Relaxed structures from a DFT study of the coherent interface of C54 TiSi2(001) with Al-terminated α-Al2O3(0001)

They can include metastable forms and reference structures, such as a clean host or a free molecule. Learned potentials proposed many of the starting structures, and made any amorphous part.

A slab (Al32O48Si40Ti20), relaxed in r2SCAN with the first 140 atoms held:
140
Lattice="9.5153 0 0 4.7153 8.2648 0 0 0 29.5998" pbc="T T F"
Si 5.479 1.057 4.889
Ti 3.091 2.399 4.934
Si 0.783 0.704 4.941
Si 5.607 3.555 4.872
Si 10.301 3.925 4.928
Si 7.89 4.846 4.932
Si 3.063 5.222 4.881
Ti 5.579 6.367 4.943
Si 12.702 7.705 4.904
Si 7.89 8.053 4.941
Ti 7.992 2.234 4.957
Ti 10.193 6.532 4.955
Ti 10.291 2.315 6.999
Si 3.19 3.757 7.048
Ti 7.9 6.443 7.01
Si 7.886 0.871 7.075
Si 3.144 0.958 7.079
Ti 5.553 2.318 7.106
Si 7.949 3.687 7.078
Si 5.481 5.003 7.057
Si 10.246 5.083 7.08
Ti 12.648 6.449 7.133
Si 5.547 7.803 7.081
Si 10.307 7.894 7.077
Ti 9.126 0.236 9.217
Ti 4.358 0.27 9.229
Si 6.763 1.641 9.237
Si 1.995 1.659 9.182
Si 4.294 3.019 9.185
Si 9.103 2.993 9.196
Ti 6.709 4.37 9.211
Ti 11.481 4.39 9.207
Si 4.394 5.778 9.221
Si 9.109 5.767 9.204
Si 6.699 7.106 9.206
Si 11.409 7.143 9.244
Ti 1.974 0.23 11.344
Si 4.246 1.749 11.289
Si 9.108 1.671 11.295
Si 2.1 2.957 11.34
Si 6.866 3.018 11.303
Si 11.465 5.762 11.327
Si 9.091 7.1 11.319
Ti 6.646 0.291 11.421
Ti 4.376 4.41 11.362
Ti 9.183 4.358 11.421
Si 6.697 5.755 11.364
Si 4.279 7.139 11.37
Si 5.477 3.033 13.212
Si 0.428 0.726 13.312
Si 4.887 0.729 13.413
Si 10.612 3.328 13.438
Si 7.741 4.928 13.387
Si 3.034 5.213 13.371
Si 7.798 7.33 13.369
Si 12.587 7.714 13.44
Ti 10.255 6.39 13.549
Ti 7.94 2.304 13.585
Ti 5.463 6.407 13.621
Ti 2.402 1.231 14.66
Al 2.344 4.083 15.669
Al 7.116 4.098 15.713
Al 4.686 8.21 15.709
Al 9.532 8.22 15.784
O 7.978 2.578 16.008
O 5.534 6.713 16.078
O 10.312 6.696 16.072
O 3.146 2.57 16.171
O 3.111 0.038 16.255
O 0.943 1.324 16.257
O 5.639 1.353 16.326
O 5.472 4.103 16.251
O 10.238 4.108 16.282
O 3.22 5.444 16.291
O 7.977 5.488 16.291
O 12.583 8.236 16.287
Al 4.758 2.696 17.107
Al 9.5 2.695 17.076
Al 7.088 6.812 17.094
Al 11.867 6.792 17.097
Al 7.122 1.285 17.407
Al 4.717 5.415 17.383
Al 9.477 5.424 17.383
Al 2.371 1.321 17.568
O 8.769 1.419 18.332
O 8.577 6.842 18.346
O 4.003 1.417 18.41
O 6.234 2.686 18.378
O 10.968 2.686 18.401
O 3.993 3.941 18.372
O 8.738 3.944 18.351
O 6.345 5.563 18.368
O 11.099 5.556 18.377
O 13.339 6.805 18.371
O 6.341 8.085 18.366
O 11.102 8.075 18.369
Al 2.351 4.083 19.234
Al 7.105 4.074 19.222
Al 4.69 8.191 19.232
Al 9.475 8.19 19.249
Al 4.737 2.688 19.69
Al 9.484 2.692 19.676
Al 7.085 6.814 19.68
Al 11.842 6.816 19.674
O 0.713 1.218 20.547
O 7.835 5.352 20.544
O 12.738 8.193 20.549
O 5.477 1.218 20.565
O 3.101 2.785 20.575
O 7.859 2.782 20.564
O 5.626 4.062 20.56
O 10.378 4.061 20.561
O 3.072 5.352 20.554
O 5.456 6.918 20.566
O 10.212 6.918 20.57
O 7.978 8.186 20.562
Al 2.358 1.314 21.566
Al 7.117 1.313 21.562
Al 4.716 5.447 21.56
Al 9.474 5.446 21.562
Al 2.342 4.066 21.835
Al 7.099 4.067 21.828
Al 4.701 8.2 21.829
Al 9.459 8.2 21.842
O 1.557 0.04 22.704
O 6.32 0.037 22.708
O 3.863 1.25 22.707
O 8.621 1.249 22.697
O 1.647 2.648 22.703
O 6.408 2.65 22.702
O 3.917 4.173 22.706
O 8.672 4.173 22.701
O 6.222 5.384 22.696
O 10.978 5.381 22.703
O 4.007 6.783 22.698
O 8.765 6.78 22.705
Al 4.725 2.696 22.844
Al 9.48 2.696 22.837
Al 7.082 6.829 22.843
Al 11.842 6.824 22.849

A slab (Al32O48Si62Ti31), relaxed in r2SCAN with the first 173 atoms held:
173
Lattice="9.5153 0 0 4.7153 8.2648 0 0 0 33.843" pbc="T T F"
Si 11.806 4.423 4.978
Ti 11.976 7.13 5.036
Si 0.237 0.108 5.033
Si 4.991 0.107 5.031
Si 2.181 1.713 5.033
Si 6.935 1.71 5.032
Ti 4.669 2.953 5.035
Ti 9.427 2.955 5.037
Si 7.058 4.423 4.982
Si 4.833 5.66 4.979
Si 9.596 5.663 4.979
Ti 7.219 7.132 5.035
Ti 3.586 0.909 7.074
Ti 8.343 0.909 7.073
Si 3.502 3.673 7.14
Si 8.26 3.674 7.144
Si 8.387 6.41 7.142
Si 13.143 6.411 7.142
Si 5.94 2.321 7.172
Si 10.697 2.32 7.174
Ti 5.943 5.042 7.194
Ti 10.702 5.042 7.194
Si 5.948 7.764 7.173
Si 10.706 7.763 7.172
Ti 1.207 0.908 9.29
Ti 5.967 0.911 9.288
Si 3.61 2.292 9.264
Si 8.369 2.294 9.264
Si 5.914 3.649 9.313
Si 10.672 3.646 9.312
Ti 3.564 5.04 9.295
Ti 8.323 5.043 9.298
Si 5.972 6.436 9.314
Si 10.73 6.437 9.312
Si 8.279 7.791 9.264
Si 13.036 7.789 9.264
Si 2.437 0.227 11.408
Si 7.19 0.227 11.408
Si 4.738 1.588 11.406
Si 9.501 1.596 11.412
Ti 2.392 2.977 11.408
Ti 7.151 2.97 11.407
Si 4.79 4.368 11.417
Si 9.545 4.361 11.422
Si 7.098 5.726 11.419
Si 11.86 5.724 11.418
Ti 4.737 7.118 11.412
Ti 9.5 7.106 11.41
Si 4.834 0.238 13.516
Si 9.532 0.268 13.543
Si 2.356 1.572 13.507
Si 7.158 1.555 13.541
Si 7.171 4.378 13.511
Si 11.885 4.395 13.54
Si 4.702 5.717 13.522
Si 9.512 5.69 13.546
Ti 4.764 2.977 13.551
Ti 9.521 2.977 13.565
Ti 7.124 7.111 13.567
Ti 11.882 7.109 13.555
Ti 3.595 0.907 15.614
Si 6.032 2.202 15.624
Si 3.494 3.754 15.629
Ti 5.945 5.06 15.625
Si 5.842 7.889 15.65
Si 1.334 2.312 15.685
Si 8.189 3.643 15.686
Si 8.399 6.33 15.65
Si 13.167 6.471 15.705
Si 10.589 7.746 15.7
Ti 8.353 0.935 15.767
Ti 10.691 5.024 15.759
Si 3.687 2.389 17.615
Si 9.507 2.973 17.575
Si 5.909 3.59 17.623
Si 8.273 7.7 17.647
Si 6.059 6.56 17.653
Si 11.862 7.096 17.709
Ti 5.827 0.955 17.929
Ti 3.695 4.986 17.93
Ti 1.358 0.882 17.967
Ti 8.178 5.084 17.991
Si 8.365 0.94 18.526
Si 10.687 5.004 18.518
Si 9.692 6.988 19.329
Si 4.575 7.186 19.318
Si 7.134 2.762 19.394
Si 2.328 3.109 19.375
Si 3.549 0.912 19.558
Si 5.849 5.025 19.561
Ti 9.481 2.867 20.372
Ti 7.11 7.054 20.492
Ti 4.738 2.91 20.554
Al 4.79 0.015 21.592
Al 7.087 4.192 21.579
Al 11.855 4.187 21.64
Al 14.174 8.21 21.608
O 8.736 1.51 22.054
O 8.781 4.09 22.105
O 6.367 8.227 22.149
O 6.398 0.001 22.231
O 6.192 2.792 22.236
O 10.952 2.751 22.198
O 4.021 4.094 22.198
O 11.062 5.609 22.214
O 8.542 6.905 22.212
O 4.016 1.534 22.252
O 6.366 5.674 22.268
O 13.365 6.868 22.309
Al 7.123 1.408 23.041
Al 9.478 5.537 23.049
Al 2.366 1.406 23.056
Al 4.726 5.545 23.113
Al 11.841 6.918 23.346
Al 9.507 2.779 23.436
Al 4.744 2.775 23.519
Al 7.103 6.909 23.502
O 7.869 0.152 24.338
O 0.891 1.387 24.325
O 7.861 2.685 24.307
O 10.199 6.807 24.343
O 3.103 0.14 24.353
O 5.661 1.416 24.393
O 3.077 2.684 24.361
O 10.205 4.249 24.352
O 5.464 4.265 24.376
O 3.256 5.523 24.371
O 8.022 5.517 24.353
O 5.472 6.812 24.402
Al 4.76 0.016 25.213
Al 9.495 0.023 25.213
Al 7.116 4.148 25.223
Al 11.855 4.168 25.218
Al 2.365 1.406 25.667
Al 7.125 1.391 25.653
Al 4.717 5.539 25.684
Al 9.485 5.537 25.655
O 1.473 0.039 26.549
O 6.232 0.025 26.545
O 3.999 1.307 26.546
O 8.758 1.311 26.537
O 6.392 2.869 26.537
O 11.133 2.869 26.539
O 8.589 4.162 26.541
O 11.112 5.435 26.546
O 8.735 7.002 26.535
O 13.49 7.007 26.549
O 3.832 4.16 26.557
O 6.36 5.437 26.555
Al 9.495 2.777 27.546
Al 7.096 6.909 27.55
Al 11.852 6.909 27.549
Al 4.739 2.775 27.55
Al 4.754 0.021 27.814
Al 9.511 0.022 27.817
Al 7.113 4.156 27.819
Al 11.87 4.152 27.821
O 5.446 1.44 28.685
O 10.2 1.441 28.689
O 3.232 2.836 28.69
O 7.992 2.84 28.686
O 5.539 4.05 28.692
O 10.295 4.052 28.689
O 7.805 5.573 28.691
O 12.559 5.573 28.692
O 5.59 6.971 28.688
O 10.347 6.972 28.685
O 7.896 8.183 28.689
O 12.652 8.187 28.69
Al 2.367 1.393 28.827
Al 7.127 1.397 28.828
Al 4.727 5.526 28.834
Al 9.487 5.527 28.831

A slab (Al32O48Si62Ti31), relaxed in r2SCAN with the first 173 atoms held:
173
Lattice="9.5153 0 0 4.7153 8.2648 0 0 0 33.8401" pbc="T T F"
Si 4.627 4.568 4.969
Ti 4.648 7.304 5.024
Si 2.551 0.204 5.01
Si 7.027 0.431 4.972
Si 4.792 1.568 4.971
Si 9.268 1.8 5.009
Ti 2.372 2.966 5.025
Ti 7.047 3.169 5.023
Si 9.668 4.337 5.009
Si 11.907 5.704 4.972
Si 6.866 5.929 5.009
Ti 9.486 7.097 5.023
Ti 1.152 1.002 7.067
Si 3.597 2.383 7.144
Si 8.274 2.416 7.15
Si 5.824 3.753 7.143
Ti 8.267 5.134 7.067
Si 10.711 6.515 7.144
Si 12.938 7.885 7.144
Ti 5.91 1.001 7.199
Si 10.661 3.72 7.151
Ti 3.51 5.134 7.199
Si 5.873 6.549 7.15
Si 8.261 7.852 7.15
Ti 3.547 0.992 9.281
Ti 8.272 1.01 9.281
Si 5.936 2.415 9.312
Si 10.694 2.369 9.256
Si 3.482 3.719 9.311
Si 8.24 3.766 9.255
Ti 5.872 5.143 9.281
Ti 10.661 5.125 9.282
Si 8.293 6.502 9.256
Si 13.051 6.548 9.312
Si 5.841 7.899 9.256
Si 10.597 7.852 9.312
Si 4.756 0.34 11.419
Si 9.512 0.32 11.385
Si 2.307 1.682 11.385
Si 7.062 1.664 11.417
Ti 4.71 3.067 11.447
Ti 9.467 3.069 11.37
Si 7.113 4.453 11.386
Si 11.873 4.474 11.418
Si 4.663 5.796 11.418
Si 9.424 5.817 11.387
Ti 7.067 7.2 11.373
Ti 11.826 7.2 11.449
Si 2.377 0.335 13.485
Si 9.446 1.67 13.477
Ti 2.337 3.069 13.521
Ti 7.081 3.066 13.521
Si 9.486 4.467 13.484
Si 7.048 5.799 13.486
Ti 4.688 7.199 13.522
Ti 9.451 7.2 13.525
Si 7.115 0.332 13.598
Si 4.705 1.674 13.595
Si 4.716 4.465 13.595
Si 11.818 5.805 13.6
Ti 1.139 0.991 15.596
Si 8.296 2.294 15.6
Si 10.65 3.833 15.602
Ti 8.283 5.153 15.615
Si 5.897 6.429 15.619
Si 8.254 7.96 15.625
Si 3.437 2.341 15.663
Si 5.987 3.809 15.67
Si 10.599 6.528 15.688
Si 13.057 7.881 15.684
Ti 5.9 1.009 15.781
Ti 3.516 5.12 15.782
Si 4.714 3.067 17.5
Si 10.561 2.477 17.595
Si 8.313 3.655 17.594
Si 11.825 7.196 17.621
Si 5.91 7.763 17.609
Si 8.148 6.656 17.652
Ti 3.399 0.965 17.942
Ti 8.454 1.032 17.923
Ti 10.535 5.065 17.903
Ti 6.061 5.164 17.995
Si 5.892 1.031 18.491
Si 3.534 5.097 18.491
Si 9.615 7.294 19.332
Si 7.086 2.859 19.393
Si 2.359 3.204 19.371
Si 4.567 7.046 19.352
Si 1.241 0.969 19.541
Si 8.427 5.092 19.554
Ti 4.698 2.921 20.337
Ti 7.076 6.972 20.515
Ti 9.484 2.851 20.558
Al 7.12 4.172 21.58
Al 9.507 8.218 21.632
Al 14.18 8.262 21.596
Al 11.825 4.195 21.654
O 3.975 1.504 22.059
O 8.723 1.524 22.147
O 4.025 4.105 22.099
O 6.398 0.001 22.247
O 6.188 2.781 22.198
O 11.044 5.614 22.242
O 6.333 5.66 22.153
O 6.364 8.188 22.221
O 10.94 2.764 22.257
O 8.764 4.047 22.269
O 8.531 6.88 22.262
O 13.364 6.898 22.293
Al 2.376 1.396 23.037
Al 7.109 1.414 23.06
Al 4.718 5.549 23.062
Al 9.475 5.527 23.106
Al 4.748 2.782 23.43
Al 11.846 6.923 23.352
Al 9.496 2.772 23.521
Al 7.094 6.91 23.505
O 3.117 0.148 24.346
O 3.098 2.679 24.305
O 5.464 4.265 24.327
O 3.258 5.513 24.346
O 7.86 0.146 24.358
O 0.899 1.382 24.358
O 5.638 1.42 24.358
O 7.84 2.672 24.362
O 10.209 4.251 24.405
O 8.002 5.521 24.375
O 5.468 6.796 24.388
O 10.199 6.806 24.366
Al 4.762 0.023 25.215
Al 9.492 0.011 25.217
Al 7.096 4.149 25.23
Al 11.872 4.158 25.214
Al 2.366 1.394 25.66
Al 7.125 1.395 25.661
Al 4.716 5.534 25.66
Al 9.487 5.535 25.683
O 1.476 0.026 26.548
O 6.228 0.03 26.546
O 3.997 1.306 26.542
O 8.759 1.306 26.549
O 6.379 2.867 26.541
O 11.146 2.863 26.534
O 3.833 4.155 26.536
O 8.732 7.001 26.546
O 13.491 7 26.542
O 8.586 4.16 26.559
O 6.351 5.428 26.552
O 11.121 5.438 26.557
Al 4.738 2.772 27.547
Al 9.495 2.773 27.552
Al 7.094 6.905 27.553
Al 11.854 6.906 27.551
Al 4.752 0.018 27.818
Al 9.512 0.02 27.818
Al 7.112 4.15 27.826
Al 11.871 4.152 27.816
O 5.444 1.437 28.688
O 10.203 1.438 28.69
O 3.234 2.838 28.685
O 7.99 2.835 28.694
O 5.536 4.047 28.693
O 10.297 4.048 28.69
O 7.802 5.57 28.696
O 12.564 5.568 28.69
O 5.59 6.97 28.689
O 10.347 6.968 28.689
O 7.895 8.183 28.693
O 12.653 8.182 28.69
Al 2.37 1.394 28.826
Al 7.126 1.391 28.832
Al 4.73 5.524 28.834
Al 9.485 5.523 28.834

A slab (Al32O48Si60Ti30), relaxed in r2SCAN with the first 170 atoms held:
170
Lattice="9.5153 0 0 4.7153 8.2648 0 0 0 33.8205" pbc="T T F"
Si 9.423 1.366 4.965
Ti 9.59 4.073 5.024
Si 4.666 1.364 4.971
Si 2.45 2.602 4.97
Si 7.206 2.599 4.965
Ti 4.83 4.07 5.024
Si 7.323 5.316 5.024
Si 12.077 5.31 5.022
Si 4.507 6.915 5.024
Si 9.267 6.921 5.023
Ti 7 8.162 5.024
Ti 11.755 8.157 5.023
Si 1.114 0.611 7.132
Si 5.873 0.613 7.132
Si 6 3.353 7.133
Si 10.757 3.351 7.131
Ti 5.915 6.115 7.062
Ti 10.672 6.115 7.064
Ti 3.558 1.983 7.186
Ti 8.315 1.982 7.182
Si 3.562 4.702 7.164
Si 8.319 4.704 7.162
Si 8.267 7.529 7.164
Si 13.026 7.527 7.162
Si 3.527 0.588 9.306
Si 8.283 0.59 9.305
Ti 1.18 1.983 9.287
Ti 5.936 1.982 9.287
Si 3.59 3.379 9.306
Si 8.346 3.376 9.302
Si 5.889 4.731 9.254
Si 10.65 4.73 9.257
Ti 3.535 6.116 9.278
Ti 8.293 6.114 9.278
Si 5.94 7.499 9.253
Si 10.697 7.499 9.258
Si 2.398 1.31 11.416
Si 7.159 1.307 11.413
Si 4.714 2.651 11.414
Si 9.471 2.664 11.406
Ti 2.355 4.049 11.406
Ti 7.106 4.05 11.399
Si 4.756 5.441 11.4
Si 9.517 5.431 11.397
Si 7.075 6.793 11.401
Si 11.83 6.794 11.403
Ti 4.723 8.18 11.4
Ti 9.478 8.18 11.408
Si 9.533 1.326 13.509
Si 2.361 2.637 13.549
Si 7.077 2.651 13.526
Ti 4.743 4.048 13.529
Ti 9.496 4.048 13.546
Si 11.905 5.449 13.517
Si 7.124 5.457 13.523
Si 4.704 6.777 13.528
Si 9.45 6.766 13.51
Ti 7.09 8.18 13.533
Si 4.765 1.322 13.561
Ti 11.844 8.183 13.551
Ti 8.318 1.992 15.642
Si 3.478 4.693 15.637
Ti 10.682 6.122 15.646
Si 8.405 7.509 15.642
Si 1.072 0.607 15.653
Si 5.86 0.602 15.7
Ti 3.548 1.96 15.744
Si 6.013 3.388 15.681
Si 10.77 3.357 15.674
Si 8.205 4.732 15.655
Ti 5.927 6.137 15.684
Si 13.123 7.505 15.663
Si 7.104 8.199 17.592
Si 8.212 0.596 17.742
Si 8.438 3.419 17.743
Si 4.738 4.018 17.734
Si 10.553 4.678 17.73
Ti 8.361 6.071 17.824
Ti 12.936 6.117 17.761
Si 10.836 7.445 17.836
Ti 6.033 1.916 17.868
Ti 10.625 2.032 17.853
Si 5.888 6.121 18.277
Si 3.572 1.968 18.473
Si 2.674 4.116 19.231
Si 6.875 4.202 19.217
Si 9.238 8.106 19.312
Si 4.633 7.799 19.356
Ti 11.745 6.941 20.496
Ti 7.045 7.003 20.497
Al 7.093 4.121 21.647
Al 4.723 0.121 21.709
Al 9.471 0.11 21.704
Al 2.355 4.11 21.651
O 6.323 5.708 22.087
O 11.069 5.687 22.056
O 6.388 8.25 22.125
O 11.147 8.232 22.132
O 3.931 1.531 22.249
O 8.685 1.525 22.233
O 6.231 2.757 22.246
O 10.986 2.755 22.228
O 3.985 4.158 22.239
O 8.731 4.156 22.215
O 8.537 6.917 22.163
O 13.28 6.911 22.163
Al 4.706 5.564 23.038
Al 9.456 5.557 23.028
Al 2.354 1.456 23.083
Al 7.114 1.452 23.082
Al 4.725 2.825 23.342
Al 9.477 2.824 23.326
Al 7.094 6.945 23.473
Al 11.852 6.949 23.478
O 0.889 1.418 24.331
O 5.649 1.414 24.337
O 5.468 4.323 24.323
O 10.225 4.32 24.308
O 3.234 5.581 24.348
O 7.995 5.579 24.346
O 5.428 6.86 24.296
O 10.188 6.854 24.293
O 3.088 0.146 24.355
O 7.848 0.148 24.355
O 3.094 2.707 24.374
O 7.856 2.705 24.371
Al 4.739 0.066 25.21
Al 9.498 0.07 25.211
Al 7.1 4.179 25.194
Al 11.853 4.18 25.193
Al 4.715 5.563 25.643
Al 9.472 5.563 25.638
Al 2.357 1.446 25.653
Al 7.115 1.445 25.653
O 1.465 0.065 26.53
O 6.223 0.063 26.53
O 3.992 1.336 26.537
O 8.749 1.336 26.538
O 6.365 2.908 26.527
O 11.12 2.908 26.526
O 3.822 4.201 26.53
O 8.58 4.201 26.527
O 6.347 5.481 26.524
O 11.103 5.478 26.521
O 8.737 7.035 26.52
O 13.494 7.035 26.522
Al 4.728 2.812 27.532
Al 9.486 2.812 27.531
Al 7.087 6.944 27.53
Al 11.845 6.944 27.53
Al 4.747 0.057 27.806
Al 9.505 0.057 27.807
Al 7.101 4.191 27.797
Al 11.859 4.19 27.797
O 5.438 1.476 28.676
O 10.195 1.476 28.676
O 3.223 2.875 28.668
O 7.981 2.876 28.668
O 5.529 4.089 28.672
O 10.286 4.089 28.671
O 7.793 5.609 28.668
O 12.55 5.609 28.668
O 5.583 7.007 28.673
O 10.341 7.006 28.672
O 7.887 8.218 28.673
O 12.644 8.219 28.674
Al 2.362 1.43 28.817
Al 7.12 1.431 28.817
Al 4.717 5.564 28.807
Al 9.475 5.563 28.807

A slab (Al32O48Si56Ti28), relaxed in r2SCAN with the first 164 atoms held:
164
Lattice="9.5153 0 0 4.7153 8.2648 0 0 0 32.2018" pbc="T T F"
Si 4.507 5.205 4.971
Ti 4.675 7.913 5.022
Si 2.453 0.878 5.028
Si 7.209 0.894 5.021
Si 4.395 2.489 5.023
Si 9.151 2.499 5.02
Ti 6.883 3.738 5.026
Ti 11.643 3.732 5.029
Si 9.269 5.204 4.969
Si 7.057 6.442 4.965
Si 11.805 6.438 4.974
Ti 9.437 7.91 5.027
Ti 1.043 1.693 7.062
Ti 5.804 1.691 7.064
Si 5.717 4.455 7.132
Si 10.477 4.458 7.134
Si 5.842 7.193 7.127
Si 10.602 7.192 7.135
Si 3.453 0.28 7.167
Si 8.207 0.28 7.158
Si 3.399 3.101 7.164
Si 8.154 3.104 7.16
Ti 3.402 5.823 7.189
Ti 8.16 5.825 7.184
Si 1.019 0.31 9.251
Si 5.778 0.305 9.259
Ti 3.425 1.692 9.281
Ti 8.18 1.69 9.271
Si 5.83 3.078 9.26
Si 10.58 3.077 9.254
Si 3.375 4.425 9.308
Si 8.13 4.425 9.301
Ti 5.782 5.825 9.282
Ti 10.538 5.825 9.291
Si 8.192 7.218 9.304
Si 12.945 7.223 9.304
Si 4.65 1.012 11.405
Si 9.411 1.025 11.393
Si 2.195 2.38 11.391
Si 6.953 2.356 11.391
Ti 4.611 3.751 11.415
Ti 9.359 3.763 11.411
Si 11.762 5.139 11.407
Si 7.009 5.157 11.401
Si 4.559 6.495 11.4
Si 9.313 6.502 11.427
Ti 6.952 7.889 11.394
Ti 11.715 7.893 11.414
Si 2.256 1.043 13.477
Si 4.596 2.341 13.549
Si 9.304 2.369 13.511
Ti 2.221 3.756 13.548
Ti 7 3.755 13.507
Si 4.63 5.175 13.534
Si 6.937 6.474 13.535
Si 11.743 6.468 13.514
Ti 4.588 7.889 13.526
Si 7.016 1.018 13.558
Si 9.379 5.169 13.57
Ti 9.338 7.896 13.558
Si 3.298 0.365 15.649
Si 8.254 0.402 15.636
Ti 1.027 1.699 15.607
Si 5.713 4.198 15.554
Si 10.582 7.042 15.586
Si 5.849 7.332 15.648
Si 3.42 3.048 15.688
Si 8.146 3.115 15.719
Si 10.533 4.428 15.707
Ti 3.403 5.84 15.729
Ti 5.773 1.553 15.762
Ti 8.159 5.902 15.753
Si 5.644 5.683 17.381
Si 9.268 7.815 17.526
Si 11.907 7.799 17.514
Si 5.746 3.034 17.737
Si 10.502 3.059 17.73
Si 3.364 4.329 17.737
Si 1.054 0.418 17.769
Si 8.223 4.464 17.838
Ti 3.389 1.751 17.988
Ti 8.255 1.785 17.958
Ti 10.624 5.691 18.088
Ti 7.249 6.829 18.981
Al 4.764 0.025 20.025
Al 9.441 0.004 19.977
Al 7.083 4.104 20.05
Al 2.357 4.085 20.067
O 10.892 5.557 20.227
O 3.841 1.487 20.348
O 8.601 1.495 20.412
O 6.19 2.74 20.631
O 10.977 2.709 20.617
O 6.333 5.638 20.553
O 8.544 6.883 20.6
O 13.329 6.871 20.597
O 6.331 8.138 20.587
O 11.078 8.234 20.63
O 3.97 4.122 20.672
O 8.685 4.078 20.707
Al 2.335 1.367 21.421
Al 7.08 1.411 21.445
Al 9.459 5.502 21.435
Al 4.694 5.556 21.446
Al 9.473 2.771 21.729
Al 4.722 2.816 21.761
Al 11.871 6.973 21.76
Al 7.069 6.897 21.895
O 3.109 0.127 22.701
O 7.858 0.144 22.718
O 0.867 1.373 22.687
O 5.609 1.408 22.715
O 3.096 2.646 22.71
O 7.849 2.65 22.737
O 5.462 4.283 22.732
O 10.238 4.266 22.692
O 3.207 5.557 22.707
O 10.214 6.786 22.665
O 8.002 5.546 22.762
O 5.437 6.802 22.754
Al 4.757 0.016 23.57
Al 9.491 0.03 23.59
Al 7.105 4.14 23.584
Al 11.865 4.151 23.56
Al 2.366 1.407 24.019
Al 7.12 1.407 24.026
Al 4.721 5.535 24.036
Al 9.486 5.525 24.024
O 1.474 0.034 24.903
O 6.227 0.026 24.891
O 3.993 1.301 24.91
O 8.753 1.301 24.916
O 6.376 2.869 24.907
O 11.13 2.868 24.888
O 3.823 4.161 24.895
O 8.589 4.157 24.908
O 6.352 5.438 24.927
O 11.109 5.438 24.908
O 8.743 7.003 24.89
O 13.489 7.002 24.91
Al 4.734 2.774 25.905
Al 9.492 2.774 25.908
Al 7.094 6.907 25.911
Al 11.85 6.907 25.907
Al 4.752 0.021 26.171
Al 9.508 0.021 26.186
Al 7.109 4.155 26.186
Al 11.866 4.154 26.168
O 5.444 1.437 27.045
O 10.202 1.44 27.05
O 3.229 2.838 27.038
O 10.296 4.048 27.047
O 12.559 5.57 27.045
O 10.346 6.972 27.042
O 7.895 8.18 27.048
O 7.989 2.839 27.053
O 5.532 4.049 27.054
O 7.806 5.573 27.052
O 5.589 6.973 27.054
O 12.647 8.184 27.054
Al 2.37 1.392 27.18
Al 7.125 1.396 27.198
Al 4.726 5.527 27.192
Al 9.488 5.525 27.188
